Relaxed structures from a DFT study of gaseous HfH2; name: hafnium dihydride

They can include metastable forms and fragments. An ion may have rearranged or come apart. Learned potentials proposed many of the starting structures.

The neutral form of HfH2 (2 H and 1 Hf atoms, singlet), relaxed in ωB97X-D3(BJ):
3
pbc="F F F"
Hf -0.134 -0.454 0.281
H 1.623 0.11 0.412
H -1.489 0.343 -0.693

The cation of HfH2 (2 H and 1 Hf atoms, charge +1, doublet), relaxed in ωB97X-D3(BJ):
3
pbc="F F F"
Hf -0.175 -0.611 0.364
H 1.411 0.204 0.286
H -1.236 0.407 -0.65

The anion of HfH2 (2 H and 1 Hf atoms, charge -1, doublet), relaxed in ωB97X-D3(BJ):
3
pbc="F F F"
Hf -0.111 -0.384 0.229
H 1.766 0.06 0.491
H -1.656 0.324 -0.72
